Relaxed crystal structures

Cd(OH)Br (P63mc), relaxed in r2SCAN+D4:
{"group": "P6_3mc", "cell": {"a": 3.758, "c": 10.551}, "sites": [["Cd", "2b", "1/3", "2/3", 0], ["O", "2a", 0, 0, 0.0704], ["H", "2a", 0, 0, 0.1622], ["Br", "2b", "1/3", "2/3", 0.3252]]}

Cd(OH)2 (Cm), relaxed in r2SCAN+D4:
{"group": "Im", "cell": {"a": 5.672, "b": 10.182, "c": 3.414, "beta": 88.44}, "sites": [["Cd", "4b", 0, 0.1533, 0], ["O", "2a", 0.1119, 0, 0.5091], ["O", "2a", 0.6862, 0, 0.0633], ["O", "4b", 0.3832, 0.2184, 0.0033], ["H", "2a", 0.2821, 0, 0.5016], ["H", "2a", 0.6742, 0, 0.3465], ["H", "4b", 0.4825, 0.1395, 0.0061]]}

Cd(OH)2 (Pmn21), relaxed in r2SCAN+D4:
{"group": "Pmn2_1", "cell": {"a": 3.451, "b": 5.845, "c": 4.809}, "sites": [["Cd", "2a", 0, 0.2229, 0], ["O", "2a", 0, 0.5798, 0.2798], ["O", "2a", 0, 0.8817, 0.793], ["H", "2a", 0, 0.4767, 0.4375], ["H", "2a", 0, 0.7746, 0.9468]]}

CdZn(OH)4 (Pm), relaxed in r2SCAN+D4:
{"group": "Pm", "cell": {"a": 5.718, "b": 3.227, "c": 4.742, "beta": 90.03}, "sites": [["Cd", "1a", 0.223, 0, 0], ["Zn", "1b", 0.7968, 0.5, 0.4974], ["O", "1a", 0.6254, 0, 0.2921], ["O", "1a", 0.8833, 0, 0.7726], ["O", "1b", 0.4352, 0.5, 0.7773], ["O", "1b", 0.114, 0.5, 0.3131], ["H", "1a", 0.5057, 0, 0.4366], ["H", "1a", 0.7755, 0, 0.9306], ["H", "1b", 0.5499, 0.5, 0.9274], ["H", "1b", 0.2279, 0.5, 0.4647]]}

Cd(OH)2 (Pna21), relaxed in r2SCAN+D4:
{"group": "Pna2_1", "cell": {"a": 5.754, "b": 6.82, "c": 5.069}, "sites": [["Cd", "4a", 0.2383, 0.8959, 0], ["O", "4a", 0.3997, 0.1117, 0.3073], ["O", "4a", 0.0769, 0.1461, 0.7756], ["H", "4a", 0.3261, 0.0406, 0.4497], ["H", "4a", 1.0119, 0.2244, 0.9165]]}

CdZn(OH)4 (P21), relaxed in r2SCAN+D4:
{"group": "P2_1", "cell": {"a": 6.485, "b": 4.694, "c": 5.855, "beta": 90.51}, "sites": [["Cd", "2a", 0.8811, 0, 0.234], ["Zn", "2a", 0.3801, -0.0239, 0.1801], ["O", "2a", 0.8426, 0.2912, 0.5975], ["O", "2a", 0.3959, 0.2641, 0.6302], ["O", "2a", 0.8496, 0.7761, 0.8848], ["O", "2a", 0.3908, 0.7812, 0.8831], ["H", "2a", 0.8072, 0.441, 0.4896], ["H", "2a", 0.4175, 0.3668, 0.4895], ["H", "2a", 0.8379, 0.9341, 0.7787], ["H", "2a", 0.4008, 0.9428, 0.7786]]}

Cd(OH)2 (Imm2), relaxed in r2SCAN+D4:
{"group": "Imm2", "cell": {"a": 3.305, "b": 5.96, "c": 5.1}, "sites": [["Cd", "2a", 0, 0, 0], ["O", "4d", 0, 0.2604, 0.3411], ["H", "4d", 0, 0.1684, 0.4965]]}

CdZn(OH)4 (P21), relaxed in r2SCAN+D4:
{"group": "P2_1", "cell": {"a": 6.441, "b": 4.79, "c": 6.641, "beta": 119.56}, "sites": [["Cd", "2a", 0.9998, 0, 0.2463], ["Zn", "2a", 0.4554, 0.9713, 0.1642], ["O", "2a", 0.327, 0.7376, 0.3405], ["O", "2a", 0.7987, 0.8026, 0.4127], ["O", "2a", 0.1945, 0.2562, 0.0979], ["O", "2a", 0.6652, 0.2838, 0.1356], ["H", "2a", 0.4626, 0.7563, 0.4936], ["H", "2a", 0.8159, 0.9485, 0.5216], ["H", "2a", 0.2579, 0.4243, 0.1944], ["H", "2a", 0.7036, 0.4316, 0.2485]]}

CuCd(OH)4 (Pm), relaxed in r2SCAN+D4:
{"group": "Pm", "cell": {"a": 6.368, "b": 3.086, "c": 4.681, "beta": 89.03}, "sites": [["Cd", "1a", 0.215, 0, 0], ["Cu", "1b", 0.8308, 0.5, 0.5341], ["O", "1a", 0.7067, 0, 0.3177], ["O", "1a", 0.8977, 0, 0.7955], ["O", "1b", 0.4127, 0.5, 0.7777], ["O", "1b", 0.1387, 0.5, 0.329], ["H", "1a", 0.5646, 0, 0.3955], ["H", "1a", 0.8073, 0, 0.9685], ["H", "1b", 0.5431, 0.5, 0.8794], ["H", "1b", 0.2502, 0.5, 0.4684]]}

Cd(OH)2 (P31m), relaxed in r2SCAN+D4:
{"group": "P31m", "cell": {"a": 5.934, "c": 4.908}, "sites": [["Cd", "1a", 0, 0, 0], ["Cd", "2b", "1/3", "2/3", 0.5169], ["O", "3c", 0.3068, 0, 0.3074], ["O", "3c", 0.6573, 0, 0.7818], ["H", "3c", 0.2089, 0, 0.4645], ["H", "3c", 0.5643, 0, 0.9438]]}

CdZn(OH)4 (Pc), relaxed in r2SCAN+D4:
{"group": "Pc", "cell": {"a": 6.483, "b": 5.806, "c": 5.734, "beta": 124.48}, "sites": [["Cd", "2a", 0, 0.2184, 0], ["Zn", "2a", 0.4959, 0.1901, 0.9837], ["O", "2a", 0.175, 0.395, 0.7989], ["O", "2a", 0.6121, 0.3704, 0.7672], ["O", "2a", 0.4125, 0.1092, 0.2846], ["O", "2a", 0.8748, 0.1335, 0.2915], ["H", "2a", 0.2598, 0.5106, 0.9471], ["H", "2a", 0.6493, 0.5178, 0.8602], ["H", "2a", 0.4835, 0.2198, 0.4399], ["H", "2a", 0.9587, 0.2421, 0.4474]]}
